Relaxed structures from a DFT study of an O vacancy near the interface of SiO2 on 4H-SiC(11-20)

They can include metastable forms and reference structures, such as a clean host or a free molecule. Learned potentials proposed many of the starting structures, and made any amorphous part.

A periodic cell (C80H4O56Si106), relaxed in r2SCAN:
246
Lattice="10.6618 0 0 0 10.0772 0 0.455 0.5969 26.1351" pbc="T T T"
C 8.154 2.095 0.502
Si 2.735 0.149 0.633
C 2.835 2.086 0.581
C 4.589 7.086 0.597
C 6.483 9.543 0.621
Si 8.219 0.178 0.712
Si 4.59 5.198 0.697
Si 1.034 2.612 0.765
Si 6.372 2.718 0.751
C 0.969 4.513 0.785
C 6.378 4.629 0.792
C 9.996 7.151 0.776
Si 6.353 7.679 0.754
Si 1.083 7.849 0.774
C 1.072 9.614 0.821
Si 9.972 5.292 0.859
Si 0.189 0.16 2.23
Si 5.474 0.171 2.168
C 5.49 2.064 2.243
Si 3.709 2.682 2.169
Si 9.051 2.707 2.157
C 3.71 4.576 2.223
Si 3.704 7.742 2.223
C 3.722 9.634 2.187
C 0.141 2.058 2.272
C 9.034 4.598 2.298
Si 1.93 5.205 2.266
Si 7.268 5.231 2.328
C 1.947 7.082 2.276
C 7.273 7.117 2.268
Si 9.057 7.779 2.291
C 9.048 9.655 2.264
Si 2.819 0.17 3.744
C 2.818 2.07 3.733
C 8.147 2.086 3.73
C 6.377 9.631 3.737
Si 8.151 0.195 3.777
Si 1.034 2.691 3.79
Si 6.369 2.689 3.784
C 1.043 4.579 3.81
C 6.36 4.58 3.814
Si 4.586 5.213 3.776
Si 9.934 5.214 3.826
C 4.603 7.112 3.76
C 9.934 7.115 3.804
Si 1.06 7.743 3.799
Si 6.37 7.749 3.793
C 1.043 9.626 3.818
Si 0.156 0.176 5.33
Si 5.478 0.177 5.293
C 0.147 2.072 5.33
C 5.478 2.07 5.316
Si 3.699 2.691 5.289
Si 9.035 2.698 5.3
C 3.702 4.582 5.314
C 9.032 4.587 5.342
Si 1.928 5.216 5.336
Si 7.256 5.217 5.342
C 1.933 7.108 5.337
C 7.261 7.114 5.322
Si 3.705 7.737 5.305
Si 9.038 7.744 5.332
C 3.706 9.624 5.298
C 9.032 9.632 5.32
Si 2.811 0.176 6.842
C 2.809 2.071 6.834
C 8.139 2.074 6.844
C 4.595 7.109 6.841
C 6.364 9.625 6.841
Si 8.141 0.18 6.852
Si 1.031 2.696 6.866
Si 6.362 2.694 6.858
C 1.037 4.585 6.873
C 6.365 4.583 6.869
Si 4.59 5.214 6.854
Si 9.924 5.217 6.871
C 9.926 7.113 6.864
Si 1.041 7.738 6.866
Si 6.368 7.737 6.854
C 1.034 9.625 6.875
C 5.47 2.071 8.397
C 10.8 2.074 8.411
Si 3.692 2.693 8.377
Si 9.025 2.697 8.392
C 3.701 4.582 8.392
C 9.032 4.586 8.401
Si 1.926 5.215 8.407
Si 7.256 5.216 8.402
C 1.929 7.111 8.401
C 7.26 7.111 8.388
Si 3.704 7.733 8.377
Si 9.035 7.738 8.397
C 3.696 9.621 8.384
C 9.025 9.626 8.393
Si 5.471 10.253 8.384
Si 10.803 10.257 8.404
C 2.797 2.065 9.908
C 8.129 2.072 9.932
Si 6.353 2.694 9.943
C 1.038 4.584 9.949
C 6.368 4.583 9.941
Si 4.592 5.211 9.93
Si 9.925 5.216 9.931
C 4.599 7.104 9.904
C 9.931 7.111 9.931
Si 1.04 7.737 9.936
Si 6.373 7.735 9.92
C 1.022 9.629 9.946
C 6.355 9.625 9.926
Si 2.8 10.249 9.923
Si 8.132 10.254 9.928
Si 1.023 2.697 9.956
Si 3.675 2.686 11.44
C 7.286 7.111 11.448
Si 3.71 7.72 11.432
C 5.452 2.073 11.488
C 10.78 2.087 11.52
Si 9.01 2.698 11.471
C 3.703 4.568 11.467
C 9.041 4.586 11.466
Si 1.936 5.216 11.484
Si 7.263 5.214 11.472
C 1.935 7.11 11.466
Si 9.057 7.742 11.468
C 3.685 9.61 11.463
C 9.013 9.629 11.466
Si 5.449 10.258 11.462
Si 10.789 10.265 11.485
C 2.741 2.041 12.921
C 4.654 7.042 12.904
C 8.09 2.054 13.005
Si 6.336 2.694 13.046
C 6.383 4.576 13.028
Si 4.602 5.165 13.011
Si 9.953 5.237 12.981
C 9.957 7.119 13.014
Si 1.076 7.75 13.016
Si 6.388 7.745 12.957
C 1.003 9.626 13.021
C 6.31 9.636 12.996
Si 2.769 10.239 12.996
Si 8.089 10.233 12.997
Si 1.023 2.731 13.071
C 1.085 4.628 13.058
Si 3.57 2.599 14.446
Si 3.856 7.686 14.397
Si 8.978 2.736 14.454
C 9.038 4.616 14.492
Si 7.286 5.304 14.508
C 2.075 7.212 14.534
C 7.264 7.164 14.504
Si 9.023 7.707 14.539
C 3.723 9.527 14.487
C 8.99 9.563 14.48
Si 10.7 10.224 14.522
C 5.359 2.045 14.575
C 10.724 2.043 14.597
C 3.726 4.504 14.596
Si 1.993 5.331 14.607
Si 5.451 10.227 14.587
H 8.498 9.941 15.384
H 2.872 2.086 15.641
O 4.751 7.262 15.735
O 0.962 5.061 15.837
O 3.061 9.482 15.814
O 6.197 9.467 15.843
O 5.471 2.699 15.89
O 6.43 5.014 15.872
Si 10.016 5.316 15.929
O 9.698 6.927 15.868
O 0.562 9.474 15.877
O 8.453 2.342 15.978
O 0.342 2.432 16.009
Si 4.983 4.29 15.998
Si 6.287 7.819 15.963
Si 1.783 8.412 15.958
Si 9.687 2.804 16.956
O 9.606 4.424 17.236
O 1.649 7.596 17.335
O 4.333 4.614 17.432
O 6.92 7.47 17.417
O 9.684 2.053 18.355
Si 1.707 7.763 18.933
Si 7.118 8.111 18.896
Si 4.521 4.253 18.986
O 8.573 8.838 18.976
O 5.821 9.064 19.117
O 3.287 7.987 19.22
O 4.002 2.768 19.268
O 0.608 8.89 19.344
O 6.089 4.302 19.352
O 3.637 10.392 19.605
O 1.355 6.436 19.799
Si 4.374 9.003 19.836
Si 9.298 2.078 19.919
O 3.699 5.267 19.913
Si 9.81 9.171 19.986
O 7.743 2.421 20.138
O 7.101 7.052 20.108
Si 3.28 1.72 20.231
O 1.695 2.006 20.235
O 9.657 0.617 20.468
Si 6.851 3.663 20.631
O 10.133 3.161 20.77
Si 2.412 5.69 20.787
Si 0.971 2.963 21.317
O 7.696 4.851 21.313
O 1.686 4.404 21.421
O 9.702 8.334 21.367
O 4.588 8.632 21.395
Si 7.052 6.309 21.537
O 5.791 3.212 21.739
O 3.713 1.743 21.788
O 2.933 6.645 21.995
O 5.534 6.279 22.104
Si 4.346 7.356 22.362
Si 4.985 2.182 22.662
O 7.915 7.027 22.695
O 1.048 2.274 22.788
Si 8.907 8.291 22.753
O 5.907 0.906 22.978
O 8.029 9.586 23.131
Si 7.201 0.666 23.906
O 8.11 2.01 23.924
O 4.405 7.891 23.883
O 4.542 2.877 24.035
O 10.068 3.77 23.984
O 9.945 8.009 23.98
Si 0.893 3.144 24.144
O 2.256 4.033 24.317
O 7.658 4.567 24.426
Si 8.706 3.281 24.732
Si 3.652 3.655 25.126
Si 3.942 8.39 25.346
O 6.537 10.433 25.373
O 4.355 5.085 25.514
Si 7.877 5.744 25.53
Si 9.534 8.374 25.485
O 3.897 10.018 25.49
O 0.76 2.478 25.608
O 7.846 7.546 25.587
O 2.424 7.846 25.629
O 9.283 9.972 25.569
H 6.056 2.898 25.714
O 9.472 5.576 25.702
H 1.906 5.536 26.036

A periodic cell (C80H4O56Si106, charge +1, net moment 1 μB), relaxed in r2SCAN:
246
Lattice="10.6618 0 0 0 10.0772 0 0.455 0.5969 26.1351" pbc="T T T"
C 8.153 2.097 0.506
Si 2.821 0.191 0.624
C 2.855 2.096 0.581
C 4.583 7.098 0.586
C 6.482 9.546 0.615
Si 8.21 0.186 0.71
Si 6.37 2.726 0.747
Si 4.588 5.204 0.685
Si 6.353 7.685 0.75
Si 1.045 2.604 0.755
C 0.963 4.506 0.767
C 6.376 4.639 0.778
Si 9.963 5.286 0.847
C 9.994 7.154 0.764
Si 1.082 7.775 0.766
C 1.145 9.59 0.928
Si 5.485 0.183 2.17
C 5.493 2.073 2.241
Si 3.718 2.696 2.179
Si 9.041 2.718 2.157
C 3.709 4.588 2.216
Si 3.713 7.74 2.218
C 3.718 9.638 2.184
Si 0.151 0.198 2.297
C 0.141 2.072 2.266
C 9.032 4.606 2.29
Si 1.927 5.196 2.26
Si 7.264 5.238 2.322
C 1.946 7.091 2.269
C 7.273 7.124 2.261
Si 9.054 7.78 2.293
C 9.043 9.662 2.261
C 2.819 2.081 3.73
C 8.148 2.094 3.726
C 6.373 9.636 3.732
Si 2.826 0.185 3.754
Si 8.143 0.205 3.784
Si 1.038 2.704 3.797
Si 6.37 2.699 3.788
C 1.042 4.589 3.802
C 6.359 4.589 3.807
Si 4.587 5.22 3.778
Si 9.929 5.22 3.825
C 4.602 7.119 3.752
C 9.933 7.121 3.799
Si 1.055 7.74 3.807
Si 6.371 7.754 3.795
C 1.051 9.627 3.812
Si 0.151 0.186 5.341
Si 5.478 0.187 5.299
C 0.147 2.08 5.324
C 5.479 2.078 5.313
Si 3.701 2.701 5.296
Si 9.034 2.707 5.305
C 3.702 4.591 5.309
C 9.031 4.594 5.336
Si 1.929 5.222 5.339
Si 7.255 5.224 5.344
C 1.934 7.115 5.331
C 7.26 7.121 5.317
Si 3.706 7.743 5.309
Si 9.036 7.75 5.336
C 3.706 9.632 5.294
C 9.03 9.639 5.315
Si 2.812 0.184 6.847
C 2.81 2.079 6.831
C 8.14 2.081 6.841
C 4.594 7.117 6.837
C 6.364 9.632 6.837
Si 8.14 0.188 6.858
Si 1.033 2.704 6.871
Si 6.363 2.702 6.863
C 1.037 4.592 6.868
C 6.365 4.591 6.866
Si 4.59 5.222 6.858
Si 9.923 5.224 6.874
C 9.925 7.12 6.86
Si 1.04 7.743 6.87
Si 6.368 7.744 6.858
C 1.035 9.631 6.867
C 5.471 2.079 8.395
C 10.8 2.081 8.408
Si 3.693 2.701 8.382
Si 9.025 2.705 8.396
C 3.701 4.589 8.389
C 9.032 4.593 8.398
Si 1.926 5.222 8.41
Si 7.256 5.223 8.405
C 1.929 7.118 8.397
C 7.259 7.118 8.385
Si 3.704 7.74 8.381
Si 9.034 7.745 8.401
C 3.696 9.628 8.38
C 9.025 9.633 8.39
Si 5.471 10.261 8.388
Si 10.802 10.264 8.408
C 2.797 2.072 9.906
C 8.129 2.08 9.93
Si 6.354 2.701 9.947
C 1.038 4.591 9.946
C 6.368 4.59 9.938
Si 4.593 5.218 9.933
Si 9.925 5.223 9.935
C 4.598 7.112 9.901
C 9.93 7.118 9.928
Si 1.04 7.744 9.938
Si 6.373 7.742 9.923
C 1.022 9.636 9.941
C 6.355 9.632 9.924
Si 2.8 10.257 9.926
Si 8.131 10.262 9.931
Si 1.023 2.704 9.959
Si 3.676 2.693 11.443
C 7.285 7.118 11.447
Si 3.709 7.727 11.434
C 5.453 2.08 11.487
C 10.781 2.094 11.517
Si 9.011 2.705 11.474
C 3.702 4.575 11.465
C 9.041 4.593 11.464
Si 1.936 5.223 11.486
Si 7.263 5.221 11.475
C 1.934 7.117 11.463
Si 9.056 7.749 11.47
C 3.684 9.616 11.461
C 9.013 9.636 11.464
Si 5.449 10.266 11.466
Si 10.789 10.272 11.487
C 2.741 2.048 12.92
C 4.653 7.049 12.902
C 8.091 2.061 13.005
Si 6.337 2.701 13.049
C 6.383 4.583 13.027
Si 4.602 5.172 13.013
Si 9.953 5.243 12.984
C 9.956 7.126 13.013
Si 1.075 7.756 13.017
Si 6.387 7.752 12.959
C 1.002 9.633 13.02
C 6.31 9.643 12.996
Si 2.768 10.246 12.998
Si 8.088 10.24 12.999
Si 1.024 2.738 13.072
C 1.084 4.634 13.057
Si 3.57 2.605 14.448
Si 3.855 7.692 14.398
Si 8.979 2.743 14.457
C 9.038 4.622 14.493
Si 7.287 5.311 14.51
C 2.075 7.218 14.532
C 7.263 7.17 14.503
Si 9.022 7.715 14.541
C 3.723 9.534 14.488
C 8.99 9.57 14.48
Si 10.7 10.23 14.524
C 10.725 2.049 14.597
C 5.359 2.052 14.576
C 3.725 4.51 14.595
Si 1.993 5.338 14.608
Si 5.45 10.234 14.59
H 8.497 9.949 15.384
H 2.87 2.09 15.64
O 4.75 7.266 15.733
O 0.962 5.068 15.837
O 3.061 9.486 15.815
O 6.198 9.471 15.844
O 5.469 2.707 15.891
O 6.429 5.021 15.873
Si 10.017 5.324 15.931
O 9.698 6.934 15.869
O 0.561 9.478 15.878
O 8.457 2.347 15.98
O 0.347 2.44 16.006
Si 4.981 4.298 15.998
Si 6.285 7.823 15.962
Si 1.783 8.416 15.958
Si 9.693 2.81 16.956
O 9.608 4.43 17.237
O 1.65 7.597 17.335
O 4.33 4.621 17.433
O 6.915 7.472 17.419
O 9.699 2.06 18.357
Si 1.709 7.753 18.932
Si 7.115 8.121 18.892
Si 4.521 4.244 18.981
O 8.572 8.845 18.969
O 5.816 9.073 19.115
O 4.04 2.741 19.248
O 3.292 7.963 19.225
O 0.612 8.883 19.35
O 6.087 4.318 19.357
O 3.604 10.374 19.611
O 1.351 6.427 19.802
Si 4.368 8.997 19.827
Si 9.3 2.076 19.915
O 3.679 5.223 19.929
Si 9.811 9.171 19.975
O 7.744 2.422 20.128
O 7.103 7.071 20.116
Si 3.282 1.721 20.212
O 1.703 2.04 20.218
O 9.66 0.616 20.467
Si 6.859 3.668 20.619
O 10.125 3.153 20.789
Si 2.4 5.68 20.794
Si 0.969 2.966 21.316
O 7.706 4.854 21.307
O 9.693 8.334 21.36
O 4.593 8.632 21.39
O 1.664 4.413 21.461
Si 7.056 6.309 21.531
O 5.812 3.215 21.744
O 3.712 1.756 21.774
O 2.935 6.639 21.998
O 5.54 6.274 22.107
Si 4.35 7.351 22.343
Si 4.987 2.186 22.641
O 7.917 7.015 22.706
Si 8.904 8.283 22.742
O 1.05 2.244 22.782
O 5.894 0.9 22.974
O 8.025 9.571 23.152
Si 7.187 0.659 23.893
O 8.108 1.993 23.933
O 4.409 7.895 23.871
O 4.547 2.873 24.028
O 9.946 8.013 23.976
O 10.093 3.729 24.052
Si 0.908 3.079 24.151
O 2.244 4.002 24.343
O 7.665 4.55 24.42
Si 8.7 3.261 24.737
Si 3.665 3.658 25.111
Si 3.951 8.397 25.323
O 6.527 10.43 25.37
O 4.348 5.094 25.505
Si 7.874 5.742 25.508
Si 9.511 8.366 25.472
O 3.878 10.033 25.465
O 0.823 2.362 25.616
O 7.845 7.56 25.583
O 2.416 7.87 25.599
O 9.329 9.977 25.594
H 6.057 2.898 25.71
O 9.468 5.596 25.686
H 1.9 5.522 26.015

A periodic cell (C80H4O56Si106), relaxed in r2SCAN:
246
Lattice="10.6618 0 0 0 10.0772 0 0.455 0.5969 26.1351" pbc="T T T"
C 8.078 2.144 0.526
Si 2.648 0.121 0.556
C 2.764 2.053 0.563
C 4.522 7.077 0.65
Si 6.324 7.622 0.641
C 0.905 9.457 0.64
C 6.441 9.516 0.566
Si 8.122 0.251 0.727
Si 0.972 2.621 0.729
Si 4.542 5.184 0.709
Si 6.302 2.733 0.757
C 0.893 4.521 0.754
C 6.306 4.602 0.804
Si 9.885 5.351 0.776
C 10.027 7.206 0.764
Si 1.143 7.657 0.894
Si 5.406 0.142 2.118
Si 8.994 2.727 2.134
C 3.61 9.609 2.141
Si 0.091 0.127 2.188
C 0.091 2.026 2.228
C 5.428 2.031 2.236
Si 3.657 2.647 2.161
C 3.651 4.538 2.222
C 7.239 7.103 2.209
Si 3.69 7.709 2.239
Si 9.013 7.765 2.239
C 8.972 9.652 2.247
C 9 4.616 2.263
Si 1.879 5.148 2.269
Si 7.219 5.22 2.298
C 1.961 7.022 2.364
Si 2.767 0.153 3.724
C 2.765 2.047 3.725
C 8.102 2.082 3.714
C 0.994 9.598 3.748
C 6.312 9.611 3.703
Si 8.089 0.188 3.76
Si 0.983 2.662 3.77
Si 6.318 2.673 3.768
C 0.987 4.548 3.801
C 6.319 4.564 3.801
Si 4.546 5.189 3.767
Si 9.882 5.207 3.8
C 4.582 7.092 3.763
C 9.885 7.107 3.785
Si 1.007 7.71 3.817
Si 6.347 7.727 3.753
Si 0.104 0.159 5.295
Si 5.432 0.159 5.271
C 0.102 2.05 5.31
C 5.436 2.053 5.305
Si 3.657 2.673 5.279
Si 8.989 2.686 5.285
C 3.661 4.564 5.306
C 8.992 4.573 5.324
Si 1.886 5.191 5.326
Si 7.215 5.201 5.325
C 1.895 7.088 5.339
C 7.225 7.098 5.3
Si 3.672 7.715 5.299
Si 8.996 7.727 5.315
C 3.658 9.604 5.276
C 8.982 9.617 5.298
Si 2.774 0.159 6.826
Si 8.103 0.166 6.838
C 2.773 2.055 6.825
C 8.103 2.061 6.832
Si 6.325 2.68 6.846
Si 4.555 5.198 6.846
C 4.56 7.094 6.835
Si 6.335 7.721 6.836
C 0.995 9.609 6.841
C 6.325 9.61 6.822
Si 0.994 2.678 6.851
C 1 4.567 6.863
C 6.33 4.569 6.859
Si 9.886 5.203 6.855
C 9.89 7.099 6.85
Si 1.005 7.72 6.863
C 5.44 2.058 8.389
C 10.77 2.06 8.4
Si 3.661 2.679 8.37
Si 8.993 2.685 8.38
C 3.67 4.568 8.386
C 9.002 4.573 8.389
Si 1.895 5.2 8.398
Si 7.225 5.203 8.39
C 1.899 7.097 8.395
C 7.229 7.098 8.376
Si 3.675 7.719 8.373
Si 9.005 7.724 8.386
C 3.663 9.607 8.37
C 8.993 9.613 8.378
Si 5.44 10.24 8.372
Si 10.771 10.243 8.386
C 2.772 2.054 9.904
C 8.104 2.061 9.922
Si 0.998 2.684 9.947
Si 6.328 2.682 9.935
C 1.014 4.573 9.942
C 6.344 4.572 9.932
Si 4.568 5.199 9.925
Si 9.9 5.205 9.92
C 4.574 7.093 9.901
C 9.905 7.1 9.919
Si 1.016 7.725 9.932
Si 6.349 7.723 9.914
C 0.996 9.617 9.93
C 6.329 9.613 9.916
Si 2.775 10.237 9.915
Si 8.107 10.243 9.918
Si 3.655 2.676 11.437
C 7.266 7.102 11.445
Si 3.692 7.71 11.435
C 5.431 2.063 11.482
C 10.761 2.077 11.514
Si 8.99 2.688 11.46
C 3.684 4.559 11.465
C 9.022 4.577 11.456
Si 1.918 5.207 11.479
Si 7.244 5.205 11.464
C 1.917 7.101 11.463
Si 9.038 7.732 11.46
C 3.665 9.6 11.457
C 8.994 9.619 11.455
Si 5.43 10.248 11.457
Si 10.771 10.254 11.477
C 2.727 2.033 12.922
C 4.639 7.035 12.912
C 8.072 2.046 12.991
Si 6.32 2.687 13.039
C 6.369 4.57 13.022
Si 4.588 5.158 13.011
Si 9.943 5.23 12.97
C 9.946 7.113 13.005
Si 1.067 7.742 13.02
Si 6.375 7.738 12.963
C 0.99 9.618 13.015
C 6.295 9.628 12.992
Si 2.758 10.23 12.996
Si 8.074 10.225 12.99
Si 1.008 2.723 13.068
C 1.074 4.62 13.055
Si 3.559 2.593 14.448
Si 8.962 2.731 14.437
Si 3.861 7.679 14.421
C 9.032 4.61 14.477
Si 7.285 5.303 14.497
C 2.072 7.206 14.548
C 7.258 7.163 14.513
Si 9.017 7.702 14.531
C 3.717 9.521 14.49
C 8.981 9.557 14.471
Si 10.69 10.215 14.52
C 5.348 2.038 14.57
C 10.706 2.034 14.592
C 3.72 4.497 14.604
Si 1.986 5.325 14.61
Si 5.444 10.22 14.589
H 8.488 9.934 15.376
H 2.86 2.079 15.642
O 0.953 5.049 15.837
O 4.772 7.27 15.761
O 3.054 9.483 15.817
O 6.202 9.474 15.849
O 5.469 2.691 15.884
O 6.444 5.004 15.864
Si 10.008 5.311 15.919
O 9.701 6.923 15.855
O 0.552 9.463 15.874
O 8.421 2.342 15.953
O 0.31 2.428 16.004
Si 4.997 4.284 15.997
Si 6.312 7.829 16.004
Si 1.78 8.409 15.976
Si 9.646 2.804 16.941
O 9.579 4.425 17.221
O 4.413 4.625 17.45
O 1.677 7.622 17.375
O 6.999 7.527 17.46
O 9.606 2.059 18.337
Si 4.644 4.301 19.006
Si 1.81 7.833 18.969
Si 7.267 8.15 18.958
O 8.719 8.893 19.029
O 3.404 8.052 19.187
O 5.957 9.083 19.192
O 4.132 2.818 19.301
O 6.203 4.391 19.408
O 0.738 8.983 19.386
O 3.773 10.443 19.616
Si 9.334 2.155 19.923
O 3.808 5.332 19.896
O 1.481 6.533 19.886
Si 4.486 9.042 19.858
Si 9.946 9.264 20.054
Si 3.376 1.765 20.231
O 1.789 2.043 20.207
O 7.335 7.13 20.21
O 7.799 2.494 20.253
O 9.758 0.723 20.493
O 10.238 3.275 20.65
Si 6.932 3.768 20.72
Si 2.547 5.726 20.813
Si 1.042 3.017 21.26
O 1.807 4.429 21.406
O 7.832 4.911 21.404
O 4.646 8.666 21.42
O 9.914 8.507 21.477
Si 7.356 6.428 21.673
O 3.769 1.802 21.794
O 5.83 3.337 21.805
O 3.154 6.585 22.046
O 5.84 6.471 22.262
Si 4.516 7.392 22.405
Si 5.043 2.235 22.667
O 1.001 2.326 22.737
O 8.362 7.05 22.793
O 5.972 0.951 22.927
Si 9.201 8.444 22.924
O 8.101 9.598 23.19
Si 7.238 0.686 23.894
O 8.109 2.054 23.922
O 4.435 7.915 23.923
O 10.038 3.817 24.027
O 4.535 2.861 24.055
Si 0.848 3.158 24.116
O 10.369 8.529 24.078
O 2.224 4.023 24.307
O 7.57 4.57 24.422
Si 8.65 3.337 24.744
Si 3.618 3.643 25.113
O 6.505 10.468 25.335
O 7.417 7.419 25.442
Si 3.939 8.349 25.377
O 3.823 9.986 25.45
O 4.296 5.072 25.527
Si 7.737 5.801 25.494
O 0.743 2.434 25.568
Si 10.514 9.167 25.589
O 9.365 10.301 25.573
H 6.002 2.881 25.724
O 9.345 5.65 25.672
O 2.429 7.759 25.677
H 1.874 5.516 26.018

A periodic cell (C80H4O56Si106, charge +1, net moment 1 μB), relaxed in r2SCAN:
246
Lattice="10.6618 0 0 0 10.0772 0 0.455 0.5969 26.1351" pbc="T T T"
C 8.074 2.144 0.527
Si 2.644 0.123 0.554
C 2.76 2.054 0.565
Si 6.319 7.622 0.64
C 0.901 9.458 0.642
C 6.437 9.517 0.566
Si 8.119 0.253 0.726
Si 0.969 2.624 0.729
Si 4.538 5.185 0.708
C 4.517 7.078 0.652
Si 6.299 2.734 0.755
C 0.89 4.522 0.756
C 6.302 4.603 0.804
Si 9.881 5.352 0.774
C 10.023 7.207 0.767
Si 1.139 7.659 0.895
Si 5.402 0.143 2.117
Si 8.991 2.728 2.132
C 3.606 9.61 2.144
Si 0.087 0.129 2.186
C 0.087 2.028 2.23
C 5.424 2.032 2.238
Si 3.653 2.649 2.159
C 3.647 4.539 2.224
C 7.234 7.104 2.212
Si 3.686 7.711 2.238
Si 9.009 7.767 2.239
C 8.967 9.653 2.249
C 8.995 4.617 2.265
Si 1.874 5.15 2.267
Si 7.215 5.221 2.295
C 1.957 7.023 2.367
Si 2.763 0.155 3.722
C 2.762 2.048 3.728
C 8.099 2.083 3.717
C 6.308 9.612 3.706
Si 8.085 0.189 3.76
Si 0.98 2.663 3.768
Si 6.315 2.675 3.766
C 0.983 4.549 3.804
C 6.314 4.565 3.803
Si 4.542 5.191 3.765
Si 9.878 5.209 3.797
C 4.578 7.093 3.766
C 9.881 7.108 3.788
Si 1.003 7.712 3.816
Si 6.343 7.728 3.752
C 0.99 9.599 3.751
Si 0.1 0.16 5.294
Si 5.428 0.16 5.27
C 0.098 2.051 5.314
C 5.432 2.053 5.308
Si 3.653 2.675 5.277
Si 8.986 2.687 5.282
C 3.657 4.565 5.309
C 8.988 4.574 5.328
Si 1.883 5.193 5.323
Si 7.212 5.203 5.322
C 1.892 7.089 5.342
C 7.221 7.099 5.303
Si 3.669 7.716 5.298
Si 8.993 7.728 5.314
C 3.654 9.605 5.279
C 8.978 9.618 5.302
Si 2.771 0.161 6.824
Si 8.1 0.167 6.837
C 2.769 2.055 6.829
C 8.099 2.061 6.837
Si 0.991 2.68 6.848
Si 6.323 2.681 6.843
Si 4.552 5.2 6.842
C 4.558 7.095 6.839
Si 6.332 7.723 6.835
C 0.993 9.61 6.844
C 6.323 9.611 6.826
C 0.996 4.567 6.867
C 6.326 4.57 6.862
Si 9.884 5.205 6.852
C 9.887 7.1 6.854
Si 1.003 7.721 6.862
C 5.435 2.057 8.392
C 10.766 2.06 8.403
Si 3.657 2.681 8.365
Si 8.992 2.686 8.376
C 3.668 4.569 8.389
C 8.999 4.573 8.393
Si 1.893 5.203 8.395
Si 7.224 5.205 8.385
C 1.897 7.098 8.399
C 7.228 7.099 8.379
Si 3.673 7.72 8.372
Si 9.003 7.725 8.385
C 3.662 9.608 8.374
C 8.992 9.614 8.382
Si 5.438 10.239 8.37
Si 10.769 10.243 8.385
C 2.767 2.054 9.905
C 8.101 2.061 9.927
Si 0.993 2.688 9.942
Si 6.328 2.685 9.924
C 1.012 4.574 9.946
C 6.341 4.571 9.936
Si 4.566 5.202 9.92
Si 9.899 5.207 9.917
C 4.573 7.094 9.906
C 9.905 7.101 9.924
Si 1.015 7.726 9.931
Si 6.349 7.723 9.913
C 0.996 9.618 9.934
C 6.329 9.612 9.921
Si 2.773 10.237 9.914
Si 8.107 10.242 9.918
Si 3.649 2.681 11.426
Si 3.692 7.71 11.436
C 5.424 2.059 11.483
C 10.758 2.078 11.521
Si 8.987 2.692 11.457
C 3.683 4.561 11.468
C 9.022 4.576 11.461
Si 1.916 5.21 11.477
Si 7.247 5.205 11.457
C 1.918 7.103 11.468
C 7.268 7.1 11.45
Si 9.041 7.732 11.462
C 3.666 9.601 11.462
C 8.995 9.619 11.46
Si 5.43 10.242 11.457
Si 10.772 10.255 11.478
C 2.728 2.035 12.923
C 4.641 7.039 12.92
C 8.062 2.04 13.007
Si 6.319 2.692 13.004
C 6.366 4.564 13.027
Si 4.589 5.162 13.006
Si 9.944 5.233 12.974
C 9.949 7.115 13.011
Si 1.07 7.746 13.021
Si 6.383 7.729 12.967
C 0.994 9.621 13.02
C 6.301 9.622 12.996
Si 2.76 10.232 12.994
Si 8.082 10.22 12.995
Si 1 2.73 13.068
C 1.077 4.625 13.059
Si 3.534 2.615 14.441
Si 8.962 2.734 14.448
Si 3.875 7.672 14.436
C 9.037 4.611 14.482
Si 7.295 5.296 14.499
C 7.261 7.155 14.521
Si 9.023 7.699 14.539
C 3.715 9.537 14.509
C 8.984 9.556 14.479
Si 10.694 10.217 14.525
C 5.346 2.022 14.615
C 10.708 2.036 14.595
C 3.724 4.5 14.607
Si 1.983 5.334 14.612
C 2.082 7.221 14.554
Si 5.482 10.195 14.598
H 8.5 9.935 15.387
H 2.87 2.087 15.65
O 0.96 5.059 15.841
O 4.779 7.263 15.773
O 3.063 9.498 15.814
O 5.501 2.68 15.857
O 6.452 4.973 15.863
Si 10.012 5.312 15.93
O 9.708 6.924 15.861
O 0.562 9.476 15.88
O 6.215 9.457 15.863
O 8.425 2.342 15.961
O 0.312 2.434 15.999
Si 4.988 4.301 16.003
Si 6.327 7.81 16.026
Si 1.782 8.418 15.993
Si 9.652 2.802 16.955
O 9.585 4.423 17.226
O 1.685 7.625 17.38
O 4.406 4.597 17.452
O 7.012 7.497 17.469
O 9.616 2.049 18.342
Si 4.637 4.299 19.025
Si 1.81 7.833 18.983
Si 7.275 8.129 18.974
O 8.723 8.875 19.029
O 3.399 8.065 19.187
O 5.961 9.058 19.184
O 4.087 2.834 19.316
O 6.201 4.371 19.401
O 0.733 8.98 19.387
O 3.815 10.453 19.612
Si 9.335 2.144 19.932
O 3.822 5.365 19.886
O 1.483 6.527 19.889
Si 4.495 9.037 19.864
Si 9.942 9.252 20.063
Si 3.368 1.752 20.245
O 1.775 1.996 20.22
O 7.799 2.486 20.245
O 7.338 7.11 20.221
O 9.747 0.71 20.497
O 10.242 3.266 20.651
Si 6.929 3.755 20.722
Si 2.553 5.72 20.814
Si 1.045 2.998 21.262
O 1.832 4.401 21.38
O 7.828 4.895 21.411
O 4.651 8.654 21.422
O 9.909 8.491 21.481
Si 7.355 6.412 21.688
O 3.759 1.79 21.807
O 5.818 3.323 21.794
O 3.151 6.576 22.052
O 5.837 6.458 22.27
Si 4.515 7.382 22.412
Si 5.038 2.227 22.673
O 0.998 2.323 22.744
O 8.36 7.037 22.804
O 5.969 0.944 22.929
Si 9.197 8.434 22.93
O 8.098 9.589 23.193
Si 7.236 0.681 23.894
O 8.105 2.05 23.922
O 4.434 7.911 23.927
O 10.034 3.818 24.027
O 4.535 2.862 24.058
Si 0.843 3.158 24.119
O 10.367 8.523 24.082
O 2.22 4.024 24.308
O 7.564 4.568 24.423
Si 8.645 3.335 24.741
Si 3.614 3.645 25.112
O 6.502 10.467 25.337
O 7.412 7.419 25.444
Si 3.934 8.349 25.377
O 4.29 5.074 25.529
Si 7.733 5.801 25.491
O 3.82 9.986 25.452
O 0.737 2.437 25.572
Si 10.51 9.166 25.588
O 9.361 10.3 25.574
H 5.998 2.876 25.726
O 9.341 5.65 25.673
O 2.425 7.759 25.68
H 1.87 5.517 26.02
